Relaxed point defects in KTeNbO6 (Ima2)

Each is one defect in a periodic cell, named by the atoms that it adds and removes. Nearby atoms may have rearranged, and its site needn't be the most stable one. Unless it was free, the lattice is the bulk crystal's, which may come from another functional.

One O vacancy (K8Nb8O47Te8), relaxed in r2SCAN:
71
Lattice="7.2159 0 -7.4504 7.2159 0 7.4504 -21.6477 -10.1843 0" pbc="T T T"
O -11.359 -9.002 -6.135
O 4.019 -1.193 -6.132
O -4.051 -6.269 -5.177
O -6.837 -6.353 -5.14
O -0.42 -3.825 -5.138
O -12.854 -8.405 -3.921
O -1.841 -5.835 -3.837
O -5.445 -4.333 -3.783
Te -3.648 -5.087 -3.728
O 5.425 -1.871 -3.69
K -9.044 -8.774 -3.232
K 1.689 -1.258 -3.106
O -6.859 -6.385 -2.437
O -4.056 -6.375 -2.4
O -3.215 -3.87 -2.352
O -0.42 -3.868 -2.388
O 3.967 -3.874 -2.301
O -6.758 -9.117 -1.778
Nb -5.515 -7.676 -1.836
Nb -12.695 -7.586 -1.797
Nb -1.805 -2.647 -1.676
Nb 5.433 -2.645 -1.699
O -11.342 -9.001 -1.548
O 4.092 -1.214 -1.459
O -14.1 -8.943 -1.425
O -0.447 -1.294 -1.255
O 6.845 -1.29 -1.348
O -9.09 -9.396 -0.193
O 1.876 -0.85 -0.207
Te -10.828 -10.16 -0.099
O -12.661 -6.933 -0.108
Te 3.595 -0.026 -0.069
Te -14.455 -10.171 -0.007
Te -7.166 -10.109 -0.018
O -16.264 -9.442 -0.015
O -5.789 -7.31 0.008
O -1.838 -3.274 0.04
O 5.391 -3.235 0.028
O 9.009 -0.7 -0.043
K -1.574 -6.07 0.381
K -9.061 -6.043 0.461
K -5.399 -3.375 0.636
K 1.801 -3.5 0.655
O -11.249 -8.869 1.224
O -14.058 -8.885 1.314
O 4.008 -1.243 1.336
O -0.334 -1.288 1.42
O 6.834 -1.239 1.372
Nb -12.612 -7.69 1.932
Nb -5.298 -7.57 1.939
Nb -1.785 -2.371 2.01
Nb 5.39 -2.414 2.05
O -6.825 -6.315 2.243
O -3.971 -6.291 2.236
O -0.443 -3.867 2.307
O -3.244 -3.791 2.356
O 3.999 -3.795 2.381
O -12.525 -8.328 3.64
O -5.44 -4.368 3.643
O -1.839 -5.825 3.668
Te -7.255 -5.095 3.663
Te -0.023 -5.092 3.676
Te -3.611 -5.028 3.713
O 5.435 -1.819 3.766
K 1.748 -1.168 4.245
K -9.111 -8.627 4.358
O -4.073 -6.42 4.905
O -6.901 -6.393 4.992
O -0.424 -3.881 5.077
O 3.951 -1.312 6.043
O -11.208 -8.892 6.063
